Relaxed crystal structures

Zn2Ti5O12 (R-3), relaxed in r2SCANh:
{"group": "R-3", "cell": {"a": 5.009, "c": 26.693}, "sites": [["Ti", "3a", 0, 0, 0], ["Ti", "6c", 0, 0, 0.2625], ["Ti", "6c", 0, 0, 0.4218], ["Zn", "6c", 0, 0, 0.1509], ["O", "18f", 0.0052, 0.6777, 0.042], ["O", "18f", 0.9863, 0.3625, 0.1214]]}

ZnTeO3 (Pnma), relaxed in r2SCANh:
{"group": "Pnma", "cell": {"a": 5.982, "b": 7.575, "c": 5.375}, "sites": [["Zn", "4b", 0, 0, 0.5], ["Te", "4c", -0.0043, 0.25, 0.9897], ["O", "4c", 0.0544, 0.25, 0.336], ["O", "8d", 0.1883, 0.0663, 0.8732]]}

ZnTiO3 (P21/c), relaxed in r2SCANh:
{"group": "P2_1/n", "cell": {"a": 5.018, "b": 5.113, "c": 7.813, "beta": 90.31}, "sites": [["Zn", "4e", 0.7575, 0.477, 0.8651], ["Ti", "4e", 0.7559, 0.0209, 0.1102], ["O", "4e", 0.0549, 0.238, 0.017], ["O", "4e", 0.5925, 0.1149, 0.8658], ["O", "4e", 0.6191, 0.3772, 0.186]]}

ZnTiO3 (P21/c), relaxed in r2SCANh:
{"group": "P2_1/c", "cell": {"a": 5.045, "b": 5.309, "c": 15.048, "beta": 90.28}, "sites": [["Zn", "4e", 0.497, 0.7325, 0.184], ["Zn", "4e", -0.0007, 0.6972, 0.0671], ["Ti", "4e", 0.0075, 0.2369, 0.1812], ["Ti", "4e", 0.5015, 0.1873, 0.0719], ["O", "4e", 0.302, 0.4446, 0.1253], ["O", "4e", 0.1938, 0.9779, 0.1231], ["O", "4e", 0.6621, 0.1102, 0.197], ["O", "4e", 0.8326, 0.3305, 0.055], ["O", "4e", 0.8734, 0.6063, 0.2105], ["O", "4e", 0.6347, 0.8343, 0.0436]]}

Zn4Ta2O9 (P-3c1), relaxed in r2SCANh:
{"group": "P-3c1", "cell": {"a": 5.161, "c": 14.122}, "sites": [["Ta", "4c", 0, 0, 0.3591], ["Zn", "4d", "1/3", "2/3", 0.016], ["Zn", "4d", "1/3", "2/3", 0.3015], ["O", "6f", 0.2857, 0, 0.25], ["O", "12g", 0.3414, 0.3191, 0.0843]]}

ZnTiO3 (P1), relaxed in r2SCANh:
{"group": "P1", "cell": {"a": 5.452, "b": 7.437, "c": 8.755, "alpha": 66.76, "beta": 105.42, "gamma": 84.64}, "sites": [["Ti", "1a", 0.292, 0.146, 0], ["Ti", "1a", 0.6321, 0.7947, 0.6699], ["Ti", "1a", 0.9954, 0.4542, 0.3459], ["Ti", "1a", 0.7116, 0.8384, 0.0063], ["Ti", "1a", 0.6417, 0.2998, 0.6655], ["Ti", "1a", 0.9719, 0.9692, 0.3389], ["Zn", "1a", 0.7298, 0.3583, 0.0081], ["Zn", "1a", 0.073, 0.0074, 0.6807], ["Zn", "1a", 0.4277, 0.68, 0.3341], ["Zn", "1a", 0.2778, 0.6238, 0.006], ["Zn", "1a", 0.08, 0.5217, 0.6746], ["Zn", "1a", 0.4156, 0.1904, 0.3346], ["O", "1a", 0.6366, 0.1178, 0.2131], ["O", "1a", 0.9199, 0.7991, 0.8769], ["O", "1a", 0.3011, 0.4466, 0.5522], ["O", "1a", 0.3205, 0.4217, 0.9177], ["O", "1a", 0.6316, 0.1092, 0.5818], ["O", "1a", 0.9512, 0.7863, 0.234], ["O", "1a", 0.6084, 0.1249, 0.8917], ["O", "1a", 0.9283, 0.8174, 0.5557], ["O", "1a", 0.2724, 0.479, 0.2448], ["O", "1a", 0.4268, 0.8234, 0.8036], ["O", "1a", 0.7717, 0.4839, 0.4779], ["O", "1a", 0.0896, 0.16, 0.1366], ["O", "1a", 0.7358, 0.539, 0.128], ["O", "1a", 0.0439, 0.1893, 0.794], ["O", "1a", 0.3771, 0.8569, 0.4551], ["O", "1a", 0.4106, 0.8608, 0.0917], ["O", "1a", 0.7278, 0.5185, 0.7628], ["O", "1a", 0.0554, 0.1801, 0.4301]]}
